Relaxed surfaces of CuAuTi2Si2 (P-4m2)

Miller indices refer to the conventional cell with roughly a = 3.7 Å, c = 6.6 Å. A slab's termination, or an adsorbate's site, needn't be the most stable one. Unless it was free, the lattice is the bulk crystal's, which may come from another functional.

A (111) slab (5 Au, 5 Cu, 10 Si and 10 Ti atoms), relaxed in r2SCAN:
30
Lattice="5.1883 0 0 2.5941 7.1405 0 0 0 25.5154" pbc="T T F"
Si 1.351 1.248 7.392
Ti 3.924 1.682 7.829
Au 2.563 6.235 7.766
Cu 5.179 6.376 7.862
Si 3.902 4.175 8.282
Ti 1.315 3.531 8.406
Si 3.917 0.182 9.822
Ti 1.312 0.818 10.033
Cu 2.579 5.279 10.294
Au 5.142 5.266 10.283
Ti 3.875 2.573 10.699
Si 1.273 3.17 10.955
Si 3.888 6.412 12.186
Ti 6.477 6.998 12.402
Au 2.596 4.313 12.758
Cu 5.18 4.313 12.758
Ti 1.289 1.628 13.113
Si 3.888 2.214 13.329
Si 6.461 5.457 14.561
Ti 3.875 6.053 14.816
Cu 2.579 3.347 15.222
Au 5.142 3.36 15.232
Ti 3.906 0.668 15.482
Si 1.323 1.304 15.693
Ti 6.503 5.095 17.109
Si 3.902 4.451 17.233
Cu 5.179 2.251 17.654
Au 2.563 2.392 17.749
Ti 3.924 6.945 17.687
Si 3.945 0.238 18.123

A (110) slab (10 Au, 10 Cu, 20 Si and 20 Ti atoms), relaxed in r2SCAN:
60
Lattice="5.1883 0 0 0 13.3053 0 0 0 27.6707" pbc="T T F"
Au 2.594 0 7.348
Cu 0 0 7.374
Si 1.266 1.755 8.474
Si 3.922 11.55 8.474
Si 3.786 4.814 8.617
Si 1.402 8.491 8.617
Ti 3.878 2.365 8.88
Ti 1.232 4.218 8.872
Ti 3.956 9.088 8.872
Ti 1.31 10.94 8.88
Au 0 6.653 9.582
Cu 2.594 6.653 9.667
Au 0 0 9.966
Cu 2.594 0 9.988
Ti 1.283 2.368 11.235
Ti 3.862 4.265 11.225
Si 1.248 4.944 11.244
Si 3.94 8.362 11.244
Ti 1.326 9.041 11.225
Ti 3.905 10.938 11.235
Si 3.886 1.732 11.336
Si 1.303 11.573 11.336
Cu 0 6.653 12.422
Au 2.594 6.653 12.445
Cu 0 0 12.59
Au 2.594 0 12.617
Ti 1.281 4.263 13.8
Si 3.87 4.907 13.815
Si 1.318 8.398 13.815
Ti 3.907 9.043 13.8
Si 1.276 1.745 13.855
Ti 3.875 2.39 13.871
Ti 1.313 10.915 13.871
Si 3.912 11.56 13.855
Au 0 6.653 15.054
Cu 2.594 6.653 15.08
Au 0 0 15.226
Cu 2.594 0 15.249
Si 1.292 4.92 16.335
Si 3.897 8.385 16.335
Si 3.842 1.709 16.426
Ti 1.268 2.388 16.446
Ti 3.877 4.285 16.435
Ti 1.311 9.02 16.435
Ti 3.92 10.917 16.446
Si 1.346 11.596 16.426
Cu 0 6.653 17.682
Au 2.594 6.653 17.705
Cu 0 0 18.003
Au 2.594 0 18.089
Ti 3.826 2.435 18.798
Ti 1.284 4.288 18.791
Ti 3.905 9.018 18.791
Ti 1.362 10.87 18.798
Si 1.192 1.839 19.054
Si 3.996 11.467 19.054
Si 3.861 4.897 19.197
Si 1.328 8.408 19.197
Au 0 6.653 20.323
Cu 2.594 6.653 20.296

A (001) slab (2 Au, 2 Cu, 4 Si and 4 Ti atoms), relaxed in r2SCAN with the first 5 atoms held:
12
Lattice="3.6687 0 0 0 3.6687 0 0 0 26.2588" pbc="T T F"
Ti 0 1.834 11.622
Si 1.834 0 12.256
Cu 0 0 14.003
Au 1.834 1.834 14.003
Si 0 1.834 15.749
Au 1.834 1.834 7.385
Cu 0 0 7.557
Si 0 1.834 9.135
Ti 1.834 0 9.713
Ti 1.834 0 16.315
Ti 0 1.834 18.33
Si 1.834 0 18.83

A (112) slab (6 Au, 6 Cu, 12 Si and 12 Ti atoms), relaxed in r2SCAN with the first 16 atoms held:
36
Lattice="5.1883 0 0 0 8.4366 0 0 0 26.9223" pbc="T T F"
Si 3.891 3.071 11.39
Cu 0 5.246 11.441
Au 2.594 5.246 11.441
Si 3.891 7.421 11.492
Ti 1.297 7.921 11.883
Ti 3.891 0.975 13.045
Si 1.297 1.476 13.436
Au 0 3.651 13.487
Cu 2.594 3.651 13.487
Si 1.297 5.826 13.538
Ti 3.891 6.326 13.928
Ti 1.297 7.817 15.091
Cu 0 2.055 15.532
Au 2.594 2.055 15.532
Si 3.891 8.317 15.481
Si 3.891 4.23 15.584
Au 2.723 0.242 7.411
Si 4.042 2.382 7.371
Cu 0.082 0.361 7.482
Ti 1.395 2.59 8.044
Ti 3.893 4.139 9.082
Au 5.065 6.808 9.189
Si 1.292 4.774 9.253
Cu 2.539 6.897 9.375
Si 1.293 0.516 9.548
Ti 3.906 1.054 9.886
Ti 1.303 2.58 11.005
Ti 1.301 4.698 15.943
Ti 3.918 6.244 17.214
Si 1.347 6.763 17.495
Cu 2.589 0.345 17.58
Au 5.133 0.407 17.698
Si 1.33 2.48 17.784
Ti 3.926 3.014 17.837
Ti 1.355 4.753 18.89
Si 3.958 4.915 19.38

A (111) slab (4 Au, 4 Cu, 8 Si and 8 Ti atoms), relaxed in RPBE:
24
Lattice="5.2586 0 0 2.6293 7.2375 0 0 0 23.2069" pbc="T T F"
Si 1.364 1.261 7.383
Au 2.609 6.307 7.725
Ti 3.973 1.69 7.841
Cu 5.261 6.454 7.821
Si 3.941 4.208 8.303
Ti 1.326 3.548 8.431
Si 3.966 0.203 9.864
Ti 1.325 0.835 10.065
Cu 2.608 5.345 10.332
Au 5.215 5.331 10.299
Ti 3.925 2.613 10.753
Si 1.296 3.216 11.003
Si 3.925 6.483 12.203
Ti 6.554 7.086 12.454
Au 2.586 4.368 12.908
Cu 5.237 4.354 12.875
Ti 1.325 1.626 13.141
Si 3.966 2.258 13.343
Ti 3.955 6.151 14.775
Si 6.571 5.491 14.904
Ti 3.973 0.772 15.366
Cu 2.631 3.245 15.386
Au 5.238 3.392 15.482
Si 1.364 1.201 15.824

A (111) slab with H added as an adsorbate (8 Au, 8 Cu, 1 H, 16 Si and 16 Ti atoms), relaxed in RPBE with the first 24 atoms held:
49
Lattice="2.6293 7.2375 0 -10.5171 0 0 0 0 23.2069" pbc="T T F"
Si -9.153 1.261 6.133
Si -3.894 1.261 6.133
Au -7.909 6.307 6.475
Au -2.65 6.307 6.475
Ti -6.544 1.69 6.591
Ti -1.285 1.69 6.591
Cu -5.256 6.454 6.571
Cu 0.002 6.454 6.571
Si -6.576 4.208 7.053
Si -1.317 4.208 7.053
Ti -9.191 3.548 7.181
Ti -3.933 3.548 7.181
Si -6.551 0.203 8.614
Si -1.292 0.203 8.614
Ti -9.192 0.835 8.815
Ti -3.933 0.835 8.815
Au -5.302 5.331 9.049
Au -0.043 5.331 9.049
Cu -7.909 5.345 9.082
Cu -2.651 5.345 9.082
Ti -6.592 2.613 9.503
Ti -1.334 2.613 9.503
Si -9.221 3.216 9.753
Si -3.963 3.216 9.753
Si -1.327 6.503 10.946
Si -6.588 6.476 10.974
Ti -3.963 7.077 11.202
Ti 1.305 7.097 11.214
Au -2.659 4.375 11.63
Cu -0.018 4.368 11.611
Cu -5.273 4.341 11.652
Au -7.926 4.358 11.663
Ti -9.179 1.638 11.91
Ti -3.952 1.645 11.909
Si -6.553 2.249 12.092
Si -1.296 2.269 12.104
Ti -1.311 6.172 13.506
Si -3.924 5.475 13.619
Si 1.284 5.49 13.623
Ti -6.566 6.116 13.563
Ti -6.541 0.744 14.096
Ti -1.274 0.752 14.106
Cu -2.623 3.243 14.106
Cu -7.879 3.269 14.188
Au -0.018 3.381 14.206
Au -5.238 3.367 14.356
Si -9.14 1.188 14.576
Si -3.897 1.205 14.594
H -6.685 4.355 14.876

A (111) slab with H added as an adsorbate (8 Au, 8 Cu, 1 H, 16 Si and 16 Ti atoms), relaxed in RPBE with the first 24 atoms held:
49
Lattice="2.6293 7.2375 0 -10.5171 0 0 0 0 23.2069" pbc="T T F"
Si -9.153 1.261 6.133
Si -3.894 1.261 6.133
Au -7.909 6.307 6.475
Au -2.65 6.307 6.475
Ti -6.544 1.69 6.591
Ti -1.285 1.69 6.591
Cu -5.256 6.454 6.571
Cu 0.002 6.454 6.571
Si -6.576 4.208 7.053
Si -1.317 4.208 7.053
Ti -9.191 3.548 7.181
Ti -3.933 3.548 7.181
Si -6.551 0.203 8.614
Si -1.292 0.203 8.614
Ti -9.192 0.835 8.815
Ti -3.933 0.835 8.815
Au -5.302 5.331 9.049
Au -0.043 5.331 9.049
Cu -7.909 5.345 9.082
Cu -2.651 5.345 9.082
Ti -6.592 2.613 9.503
Ti -1.334 2.613 9.503
Si -9.221 3.216 9.753
Si -3.963 3.216 9.753
Si -6.595 6.475 10.951
Si -1.33 6.494 10.956
Ti -3.974 7.057 11.2
Ti 1.302 7.092 11.206
Au -2.671 4.383 11.645
Cu -0.018 4.365 11.613
Cu -5.278 4.336 11.667
Au -7.924 4.355 11.683
Ti -9.188 1.631 11.901
Ti -3.949 1.638 11.905
Si -6.552 2.235 12.063
Si -1.298 2.274 12.09
Ti -1.299 6.148 13.529
Ti -6.554 6.192 13.513
Si -3.94 5.511 13.664
Si 1.316 5.49 13.66
Ti -6.553 0.844 14.131
Ti -1.294 0.775 14.102
Cu -2.639 3.252 14.124
Cu -7.902 3.266 14.184
Au -0.04 3.404 14.221
Au -5.249 3.491 14.378
Si -9.2 1.209 14.559
Si -3.875 1.198 14.555
H -6.664 2.685 15.218

A (111) slab with H added as an adsorbate (8 Au, 8 Cu, 1 H, 16 Si and 16 Ti atoms), relaxed in RPBE with the first 24 atoms held:
49
Lattice="2.6293 7.2375 0 -10.5171 0 0 0 0 23.2069" pbc="T T F"
Si -9.153 1.261 6.133
Si -3.894 1.261 6.133
Au -7.909 6.307 6.475
Au -2.65 6.307 6.475
Ti -6.544 1.69 6.591
Ti -1.285 1.69 6.591
Cu -5.256 6.454 6.571
Cu 0.002 6.454 6.571
Si -6.576 4.208 7.053
Si -1.317 4.208 7.053
Ti -9.191 3.548 7.181
Ti -3.933 3.548 7.181
Si -6.551 0.203 8.614
Si -1.292 0.203 8.614
Ti -9.192 0.835 8.815
Ti -3.933 0.835 8.815
Au -5.302 5.331 9.049
Au -0.043 5.331 9.049
Cu -7.909 5.345 9.082
Cu -2.651 5.345 9.082
Ti -6.592 2.613 9.503
Ti -1.334 2.613 9.503
Si -9.221 3.216 9.753
Si -3.963 3.216 9.753
Si -6.583 6.48 10.964
Si -1.326 6.482 10.954
Ti -3.954 7.089 11.206
Ti 1.306 7.088 11.209
Au -7.926 4.371 11.645
Cu -5.277 4.357 11.635
Cu -0.022 4.353 11.627
Au -2.672 4.373 11.657
Ti -9.204 1.627 11.868
Ti -3.934 1.629 11.891
Si -6.56 2.265 12.1
Si -1.298 2.265 12.088
Ti -1.289 6.157 13.526
Si -3.941 5.505 13.642
Si 1.301 5.468 13.629
Ti -6.567 6.177 13.552
Ti -6.49 0.777 14.114
Ti -1.276 0.757 14.091
Cu -2.595 3.255 14.137
Cu -7.819 3.393 14.171
Au 0.009 3.362 14.245
Au -5.239 3.406 14.254
Si -9.027 1.313 14.537
Si -3.859 1.214 14.569
H -10.106 0.043 14.933

A (111) slab with H added as an adsorbate (8 Au, 8 Cu, 1 H, 16 Si and 16 Ti atoms), relaxed in RPBE with the first 24 atoms held:
49
Lattice="2.6293 7.2375 0 -10.5171 0 0 0 0 23.2069" pbc="T T F"
Si -9.153 1.261 6.133
Si -3.894 1.261 6.133
Au -7.909 6.307 6.475
Au -2.65 6.307 6.475
Ti -6.544 1.69 6.591
Ti -1.285 1.69 6.591
Cu -5.256 6.454 6.571
Cu 0.002 6.454 6.571
Si -6.576 4.208 7.053
Si -1.317 4.208 7.053
Ti -9.191 3.548 7.181
Ti -3.933 3.548 7.181
Si -6.551 0.203 8.614
Si -1.292 0.203 8.614
Ti -9.192 0.835 8.815
Ti -3.933 0.835 8.815
Au -5.302 5.331 9.049
Au -0.043 5.331 9.049
Cu -7.909 5.345 9.082
Cu -2.651 5.345 9.082
Ti -6.592 2.613 9.503
Ti -1.334 2.613 9.503
Si -9.221 3.216 9.753
Si -3.963 3.216 9.753
Si -1.332 6.491 10.945
Si -6.582 6.504 10.966
Ti -3.958 7.1 11.215
Ti 1.3 7.102 11.216
Au -7.932 4.39 11.636
Cu -5.279 4.362 11.614
Cu -0.024 4.382 11.607
Au -2.674 4.38 11.655
Ti -3.938 1.63 11.889
Ti -9.193 1.653 11.921
Si -6.548 2.277 12.086
Si -1.304 2.271 12.089
Ti -6.55 6.103 13.537
Ti -1.295 6.176 13.513
Si -3.93 5.502 13.655
Si 1.319 5.482 13.664
Ti -6.48 0.777 14.095
Ti -1.33 0.759 14.096
Cu -7.88 3.235 14.081
Cu -2.633 3.258 14.128
Au -5.281 3.422 14.233
Au -0.017 3.369 14.162
Si -3.89 1.217 14.588
Si -9.148 1.183 14.726
H -9.128 1.233 16.245
